Relaxed structures: F-43m AlSb(100) on Cmcm CaPtO3(011)

4 cells of AlSb(100) on 2 of CaPtO3(011), with [010] along [100]; the film is strained by +1.9% and −0.3% in the plane and −0.8% along its normal. The learned potential PET-MAD placed the film on the substrate, for up to three pairs of terminations. DFT then relaxed up to 6 Å on each side of the interface, with the rest of the substrate held and the rest of the film rigid, and the same atoms of each slab alone.

The interface (32 Al, 32 Ca, 96 O, 32 Pt and 32 Sb atoms), relaxed in r2SCAN+rVV10:
224
Lattice="6.284 0 0 0 12.2933 0 0 0 60.48" pbc="T T F"
O 1.572 2.18 7.14
O 4.714 2.18 7.14
O 3.141 4.692 7.081
O 6.283 4.692 7.081
O 3.14 7.942 7.535
O 6.282 7.942 7.535
Ca 1.569 5.943 7.969
Ca 4.711 5.943 7.969
Pt 1.567 9.107 8.021
Pt 4.709 9.107 8.021
Pt 0.001 3.032 8.073
Pt 3.143 3.032 8.073
Ca 1.567 0.005 8.206
Ca 4.709 0.005 8.206
O 3.138 10.443 8.3
O 6.28 10.443 8.3
O 3.137 1.266 9.095
O 6.279 1.266 9.095
O 1.572 3.839 9.142
O 4.714 3.839 9.142
O 0.001 6.235 9.978
O 3.143 6.235 9.978
O 1.572 8.82 10.007
O 4.714 8.82 10.007
O 1.572 11.92 10.569
O 4.713 11.92 10.569
Pt 0 0.864 11.043
Pt 3.142 0.864 11.043
Ca 3.141 3.97 10.986
Ca 6.283 3.97 10.986
Pt 1.572 7.051 10.991
Pt 4.714 7.051 10.991
Ca 0.001 10.123 11.071
Ca 3.143 10.123 11.071
O 1.57 2.077 11.514
O 4.712 2.077 11.514
O 1.568 5.314 12.002
O 4.71 5.314 12.002
O 0.001 7.874 12.031
O 3.143 7.874 12.031
O 1.571 10.197 12.933
O 4.713 10.197 12.933
O 0 0.469 12.987
O 3.142 0.469 12.987
O 0 3.634 13.489
O 3.142 3.634 13.489
Ca 1.571 1.796 13.979
Ca 4.713 1.796 13.979
Pt 1.571 4.86 13.972
Pt 4.713 4.86 13.972
Ca 1.571 7.924 13.965
Ca 4.713 7.924 13.965
Pt 0 11.007 13.972
Pt 3.142 11.007 13.972
O 0 6.086 14.454
O 3.142 6.086 14.454
O 0 9.251 14.956
O 3.142 9.251 14.956
O 1.571 11.817 15.01
O 4.713 11.817 15.01
O 0 1.849 15.88
O 3.142 1.849 15.88
O 1.571 4.415 15.934
O 4.713 4.415 15.934
O 1.571 7.579 16.436
O 4.713 7.579 16.436
Pt 1.571 2.659 16.919
Pt 4.713 2.659 16.919
Ca 0 5.742 16.925
Ca 3.142 5.742 16.925
Pt 0 8.806 16.919
Pt 3.142 8.806 16.919
Ca 0 11.869 16.912
Ca 3.142 11.869 16.912
O 1.571 10.032 17.401
O 4.713 10.032 17.401
O 1.571 0.903 17.903
O 4.713 0.903 17.903
O 0 3.469 17.958
O 3.142 3.469 17.958
O 1.571 5.794 18.827
O 4.713 5.794 18.827
O 0 8.36 18.881
O 3.142 8.36 18.881
O 0 11.525 19.384
O 3.142 11.525 19.384
Pt 1.571 0.458 19.866
Pt 4.713 0.458 19.866
Ca 1.571 3.521 19.859
Ca 4.713 3.521 19.859
Pt 0 6.604 19.866
Pt 3.142 6.604 19.866
Ca 1.571 9.687 19.873
Ca 4.713 9.687 19.873
O 0 1.684 20.348
O 3.142 1.684 20.348
O 0 4.848 20.85
O 3.142 4.848 20.85
O 1.571 7.414 20.905
O 4.713 7.414 20.905
O 1.571 0.012 21.829
O 4.713 0.012 21.829
O 0 9.739 21.774
O 3.142 9.739 21.774
O 1.571 3.177 22.331
O 4.713 3.177 22.331
Ca 0 1.339 22.82
Ca 3.142 1.339 22.82
Pt 0 4.403 22.813
Pt 3.142 4.403 22.813
Ca 0 7.467 22.806
Ca 3.142 7.467 22.806
Pt 1.571 10.549 22.813
Pt 4.713 10.549 22.813
O 1.571 5.629 23.295
O 4.713 5.629 23.295
O 1.571 8.793 23.797
O 4.713 8.793 23.797
O 0 11.36 23.852
O 3.142 11.36 23.852
O 1.575 1.349 24.692
O 4.727 1.339 24.7
O 3.151 3.943 24.747
O 0.003 3.903 24.757
O 0.015 7.161 25.28
O 3.156 7.163 25.273
Pt 3.152 2.15 25.693
Ca 1.583 5.257 25.69
Ca 4.718 5.256 25.691
Pt 0.01 2.126 25.751
Pt 1.587 8.376 25.764
Pt 4.728 8.373 25.764
Ca 1.591 11.492 25.793
Ca 4.722 11.488 25.824
O 0.018 9.595 26.296
O 3.159 9.604 26.276
O 1.566 2.952 26.749
O 3.15 0.476 26.767
O 4.737 2.926 26.769
O 0.018 0.429 26.873
O 0.003 5.321 27.533
O 3.166 5.261 27.528
O 1.622 7.9 27.734
O 4.726 7.883 27.734
Ca 3.131 2.802 28.414
Pt 1.573 6.068 28.579
Pt 4.736 6.058 28.589
Ca 0.039 3.097 28.667
Ca 0.029 9.162 28.699
Ca 3.192 9.239 28.674
O 1.651 10.969 28.793
O 4.778 10.952 28.781
Pt 0.099 12.25 29.108
Pt 3.2 12.245 29.168
O 1.63 1.257 29.377
O 4.795 1.292 29.457
O 1.701 4.344 29.638
O 4.589 4.308 29.625
O 0.019 6.831 29.63
O 3.143 6.562 29.803
Al 3.154 4.846 30.532
Al 4.36 0.902 31.174
Sb 0.227 11.832 31.925
Sb 3.557 8.709 32.045
Sb 5.649 6.624 32.198
Sb 3.208 2.974 32.403
Al 1.453 1.367 33.579
Al 1.549 7.638 33.552
Al 4.713 10.534 33.602
Al 4.761 4.622 33.817
Sb 3.147 12.174 35.102
Sb 0.025 2.959 35.196
Sb 3.034 6.091 35.202
Sb 0.045 9.136 35.196
Al 4.711 1.438 36.703
Al 1.569 4.512 36.703
Al 4.711 7.585 36.703
Al 1.569 10.658 36.703
Sb 3.14 2.975 38.232
Sb 6.282 6.048 38.232
Sb 3.14 9.122 38.232
Sb 6.282 12.195 38.232
Al 1.569 1.438 39.761
Al 4.711 4.512 39.761
Al 1.569 7.585 39.761
Al 4.711 10.658 39.761
Sb 6.282 2.975 41.291
Sb 3.14 6.048 41.291
Sb 6.282 9.122 41.291
Sb 3.14 12.195 41.291
Al 4.711 1.438 42.82
Al 1.569 4.512 42.82
Al 4.711 7.585 42.82
Al 1.569 10.658 42.82
Sb 3.14 2.975 44.349
Sb 6.282 6.048 44.349
Sb 3.14 9.122 44.349
Sb 6.282 12.195 44.349
Al 1.569 1.438 45.878
Al 4.711 4.512 45.878
Al 1.569 7.585 45.878
Al 4.711 10.658 45.878
Sb 6.282 2.975 47.407
Sb 3.14 6.048 47.407
Sb 6.282 9.122 47.407
Sb 3.14 12.195 47.407
Al 4.711 1.438 48.937
Al 1.569 4.512 48.937
Al 4.711 7.585 48.937
Al 1.569 10.658 48.937
Sb 3.113 2.998 50.461
Sb 0.024 6.023 50.472
Sb 3.113 9.145 50.461
Sb 0.024 12.169 50.472
Al 1.565 1.453 52.048
Al 4.696 4.513 52.043
Al 1.565 7.6 52.048
Al 4.696 10.659 52.043
Al 1.539 4.547 52.921
Al 1.539 10.694 52.921
Sb 3.323 0.098 53.621
Sb 6.088 2.798 53.62
Sb 3.323 6.244 53.621
Sb 6.088 8.945 53.62

The strained slab of F-43m AlSb(100) alone (32 Al and 32 Sb atoms), relaxed in r2SCAN+rVV10:
64
Lattice="6.284 0 0 0 12.2933 0 0 0 35.84" pbc="T T F"
Sb 3.118 3.216 7.083
Sb 0.39 5.872 7.082
Sb 3.117 9.364 7.084
Sb 0.392 12.017 7.082
Al 4.893 1.466 7.433
Al 4.891 7.613 7.433
Al 1.753 1.472 8.703
Al 4.897 4.544 8.706
Al 1.752 7.618 8.703
Al 4.897 10.691 8.706
Sb 0.176 3 10.274
Sb 3.333 6.092 10.273
Sb 0.176 9.146 10.274
Sb 3.334 12.238 10.273
Al 4.898 1.472 11.799
Al 1.756 4.545 11.799
Al 4.898 7.618 11.799
Al 1.756 10.691 11.799
Sb 3.327 3.008 13.329
Sb 0.185 6.082 13.329
Sb 3.327 9.155 13.329
Sb 0.185 12.228 13.329
Al 1.756 1.472 14.858
Al 4.898 4.545 14.858
Al 1.756 7.618 14.858
Al 4.898 10.691 14.858
Sb 0.185 3.008 16.387
Sb 3.327 6.082 16.387
Sb 0.185 9.155 16.387
Sb 3.327 12.228 16.387
Al 4.898 1.472 17.916
Al 1.756 4.545 17.916
Al 4.898 7.618 17.916
Al 1.756 10.691 17.916
Sb 3.327 3.008 19.446
Sb 0.185 6.082 19.446
Sb 3.327 9.155 19.446
Sb 0.185 12.228 19.446
Al 1.756 1.472 20.975
Al 4.898 4.545 20.975
Al 1.756 7.618 20.975
Al 4.898 10.691 20.975
Sb 0.185 3.008 22.504
Sb 3.327 6.082 22.504
Sb 0.185 9.155 22.504
Sb 3.327 12.228 22.504
Al 4.898 1.472 24.033
Al 1.756 4.545 24.033
Al 4.898 7.618 24.033
Al 1.756 10.691 24.033
Sb 3.3 3.031 25.558
Sb 0.211 6.056 25.569
Sb 3.3 9.178 25.558
Sb 0.211 12.203 25.569
Al 1.752 1.486 27.145
Al 4.883 4.546 27.14
Al 1.752 7.633 27.145
Al 4.883 10.692 27.14
Al 1.726 4.58 28.017
Al 1.726 10.727 28.017
Sb 3.51 0.131 28.717
Sb 6.275 2.831 28.716
Sb 3.51 6.277 28.717
Sb 6.275 8.978 28.716

The interface (32 Al, 32 Ca, 96 O, 32 Pt and 32 Sb atoms), relaxed in r2SCAN+rVV10:
224
Lattice="6.284 0 0 0 12.2933 0 0 0 61.44" pbc="T T F"
O 3.141 4.692 6.834
O 6.283 4.692 6.834
O 1.572 2.18 6.893
O 4.714 2.18 6.893
O 3.14 7.942 7.287
O 6.282 7.942 7.287
Ca 1.569 5.943 7.722
Ca 4.711 5.943 7.722
Pt 0.001 3.032 7.826
Pt 3.143 3.032 7.826
Pt 1.567 9.107 7.774
Pt 4.709 9.107 7.774
Ca 1.567 0.005 7.959
Ca 4.709 0.005 7.959
O 3.138 10.443 8.053
O 6.28 10.443 8.053
O 3.137 1.266 8.848
O 6.279 1.266 8.848
O 1.572 3.839 8.895
O 4.714 3.839 8.895
O 0.001 6.235 9.731
O 3.143 6.235 9.731
O 1.572 8.82 9.76
O 4.714 8.82 9.76
O 1.572 11.92 10.322
O 4.713 11.92 10.322
Ca 3.141 3.97 10.739
Ca 6.283 3.97 10.739
Pt 1.572 7.051 10.744
Pt 4.714 7.051 10.744
Pt 0 0.864 10.796
Pt 3.142 0.864 10.796
Ca 0.001 10.123 10.824
Ca 3.143 10.123 10.824
O 1.57 2.077 11.267
O 4.712 2.077 11.267
O 1.568 5.314 11.755
O 4.71 5.314 11.755
O 0.001 7.874 11.784
O 3.143 7.874 11.784
O 0 0.469 12.74
O 3.142 0.469 12.74
O 1.571 10.197 12.685
O 4.713 10.197 12.685
O 0 3.634 13.242
O 3.142 3.634 13.242
Ca 1.571 1.796 13.732
Ca 4.713 1.796 13.732
Pt 1.571 4.86 13.725
Pt 4.713 4.86 13.725
Ca 1.571 7.924 13.717
Ca 4.713 7.924 13.717
Pt 0 11.007 13.725
Pt 3.142 11.007 13.725
O 0 6.086 14.207
O 3.142 6.086 14.207
O 0 9.251 14.709
O 3.142 9.251 14.709
O 1.571 11.817 14.763
O 4.713 11.817 14.763
O 0 1.849 15.633
O 3.142 1.849 15.633
O 1.571 4.415 15.687
O 4.713 4.415 15.687
O 1.571 7.579 16.189
O 4.713 7.579 16.189
Pt 1.571 2.659 16.672
Pt 4.713 2.659 16.672
Ca 0 5.742 16.678
Ca 3.142 5.742 16.678
Pt 0 8.806 16.672
Pt 3.142 8.806 16.672
Ca 0 11.869 16.665
Ca 3.142 11.869 16.665
O 1.571 10.032 17.154
O 4.713 10.032 17.154
O 1.571 0.903 17.656
O 4.713 0.903 17.656
O 0 3.469 17.71
O 3.142 3.469 17.71
O 1.571 5.794 18.58
O 4.713 5.794 18.58
O 0 8.36 18.634
O 3.142 8.36 18.634
O 0 11.525 19.137
O 3.142 11.525 19.137
Pt 1.571 0.458 19.619
Pt 4.713 0.458 19.619
Ca 1.571 3.521 19.611
Ca 4.713 3.521 19.611
Pt 0 6.604 19.619
Pt 3.142 6.604 19.619
Ca 1.571 9.687 19.626
Ca 4.713 9.687 19.626
O 0 1.684 20.101
O 3.142 1.684 20.101
O 0 4.848 20.603
O 3.142 4.848 20.603
O 1.571 7.414 20.657
O 4.713 7.414 20.657
O 0 9.739 21.527
O 3.142 9.739 21.527
O 1.571 0.012 21.581
O 4.713 0.012 21.581
O 1.571 3.177 22.084
O 4.713 3.177 22.084
Ca 0 1.339 22.573
Ca 3.142 1.339 22.573
Pt 0 4.403 22.566
Pt 3.142 4.403 22.566
Ca 0 7.467 22.559
Ca 3.142 7.467 22.559
Pt 1.571 10.549 22.566
Pt 4.713 10.549 22.566
O 1.571 5.629 23.048
O 4.713 5.629 23.048
O 1.571 8.793 23.55
O 4.713 8.793 23.55
O 0 11.36 23.605
O 3.142 11.36 23.605
O 1.569 1.389 24.433
O 4.705 1.382 24.441
O 3.133 3.959 24.515
O 6.281 3.966 24.513
O 3.138 7.129 25.045
O 6.278 7.131 25.036
Pt 3.135 2.176 25.479
Pt 6.279 2.18 25.452
Ca 1.566 5.266 25.49
Ca 4.701 5.259 25.47
Pt 1.568 8.34 25.515
Pt 4.707 8.344 25.512
Ca 1.574 11.492 25.499
Ca 4.699 11.495 25.549
O 3.133 9.577 25.991
O 6.282 9.583 25.964
O 0.012 0.456 26.457
O 3.121 0.469 26.507
O 1.577 2.989 26.511
O 4.695 2.983 26.503
O 3.143 5.298 27.404
O 6.239 5.305 27.371
O 1.572 7.835 27.532
O 4.695 7.855 27.516
Ca 6.272 2.919 28.192
Ca 6.274 9.307 28.247
O 4.699 11.076 28.197
Ca 3.132 9.286 28.318
O 1.534 11.027 28.339
Pt 4.701 6.048 28.444
Ca 3.1 3.083 28.5
Pt 1.555 6.036 28.489
Pt 3.115 0 28.723
Pt 6.26 0.049 28.688
O 1.566 1.306 29.036
O 4.66 1.313 28.952
O 4.836 4.294 29.475
O 1.38 4.322 29.631
O 6.245 6.576 29.694
O 3.182 6.743 29.665
Al 6.197 4.878 30.471
Sb 4.819 9.13 31.009
Al 2.882 11.559 31.087
Sb 5.816 0.821 31.195
Al 3.579 6.815 31.433
Al 0.88 10.056 31.791
Sb 2.017 1.395 32.661
Sb 4.973 4.886 32.811
Sb 1.742 7.832 33.029
Sb 4.89 11.018 33.237
Al 3.437 3.144 34.314
Al 0.497 0.197 34.523
Al 0.262 6.208 34.502
Al 3.393 9.206 34.572
Sb 5.047 1.624 36.015
Sb 1.905 4.697 36.015
Sb 5.047 7.77 36.015
Sb 1.905 10.844 36.015
Al 3.476 0.087 37.545
Al 0.334 3.16 37.545
Al 3.476 6.234 37.545
Al 0.334 9.307 37.545
Sb 1.905 1.624 39.074
Sb 5.047 4.697 39.074
Sb 1.905 7.77 39.074
Sb 5.047 10.844 39.074
Al 0.334 0.087 40.603
Al 3.476 3.16 40.603
Al 0.334 6.234 40.603
Al 3.476 9.307 40.603
Sb 5.047 1.624 42.132
Sb 1.905 4.697 42.132
Sb 5.047 7.77 42.132
Sb 1.905 10.844 42.132
Al 3.476 0.087 43.662
Al 0.334 3.16 43.662
Al 3.476 6.234 43.662
Al 0.334 9.307 43.662
Sb 1.905 1.624 45.191
Sb 5.047 4.697 45.191
Sb 1.905 7.77 45.191
Sb 5.047 10.844 45.191
Al 0.334 0.087 46.72
Al 3.476 3.16 46.72
Al 0.334 6.234 46.72
Al 3.476 9.307 46.72
Sb 5.047 1.624 48.249
Sb 1.905 4.697 48.249
Sb 5.047 7.77 48.249
Sb 1.905 10.844 48.249
Al 3.494 0.098 49.767
Al 0.308 3.154 49.774
Al 3.494 6.244 49.767
Al 0.308 9.3 49.774
Sb 1.919 1.634 51.291
Sb 5.052 4.715 51.329
Sb 1.919 7.781 51.291
Sb 5.052 10.861 51.329
Al 3.028 3.621 52.686
Al 0.8 5.804 52.688
Al 3.028 9.768 52.686
Al 0.8 11.951 52.688
Sb 1.839 4.634 54.692
Sb 1.839 10.781 54.692

The strained slab of F-43m AlSb(100) alone (32 Al and 32 Sb atoms), relaxed in r2SCAN+rVV10:
64
Lattice="6.284 0 0 0 12.2933 0 0 0 38.4" pbc="T T F"
Sb 4.913 1.68 6.63
Sb 4.913 7.827 6.63
Al 3.899 0.497 8.618
Al 6.118 2.67 8.617
Al 3.9 6.644 8.618
Al 6.119 8.817 8.617
Sb 1.86 1.577 9.992
Sb 5.018 4.665 10.028
Sb 1.86 7.724 9.992
Sb 5.018 10.812 10.028
Al 0.304 0.051 11.567
Al 3.413 3.137 11.553
Al 0.305 6.198 11.567
Al 3.413 9.284 11.553
Sb 5.001 1.593 13.085
Sb 1.859 4.666 13.085
Sb 5.001 7.739 13.085
Sb 1.859 10.813 13.085
Al 3.429 0.056 14.614
Al 0.287 3.13 14.614
Al 3.429 6.203 14.614
Al 0.287 9.276 14.614
Sb 1.859 1.593 16.143
Sb 5.001 4.666 16.143
Sb 1.859 7.739 16.143
Sb 5.001 10.813 16.143
Al 0.287 0.056 17.672
Al 3.429 3.13 17.672
Al 0.287 6.203 17.672
Al 3.429 9.276 17.672
Sb 5.001 1.593 19.201
Sb 1.859 4.666 19.201
Sb 5.001 7.739 19.201
Sb 1.859 10.813 19.201
Al 3.429 0.056 20.731
Al 0.287 3.13 20.731
Al 3.429 6.203 20.731
Al 0.287 9.276 20.731
Sb 1.859 1.593 22.26
Sb 5.001 4.666 22.26
Sb 1.859 7.739 22.26
Sb 5.001 10.813 22.26
Al 0.287 0.056 23.789
Al 3.429 3.13 23.789
Al 0.287 6.203 23.789
Al 3.429 9.276 23.789
Sb 5.001 1.593 25.318
Sb 1.859 4.666 25.318
Sb 5.001 7.739 25.318
Sb 1.859 10.813 25.318
Al 3.447 0.067 26.836
Al 0.262 3.123 26.843
Al 3.447 6.213 26.836
Al 0.262 9.269 26.843
Sb 1.873 1.603 28.36
Sb 5.005 4.684 28.398
Sb 1.873 7.75 28.36
Sb 5.005 10.831 28.398
Al 2.982 3.59 29.755
Al 0.753 5.774 29.757
Al 2.982 9.737 29.755
Al 0.753 11.92 29.757
Sb 1.793 4.603 31.762
Sb 1.793 10.75 31.762
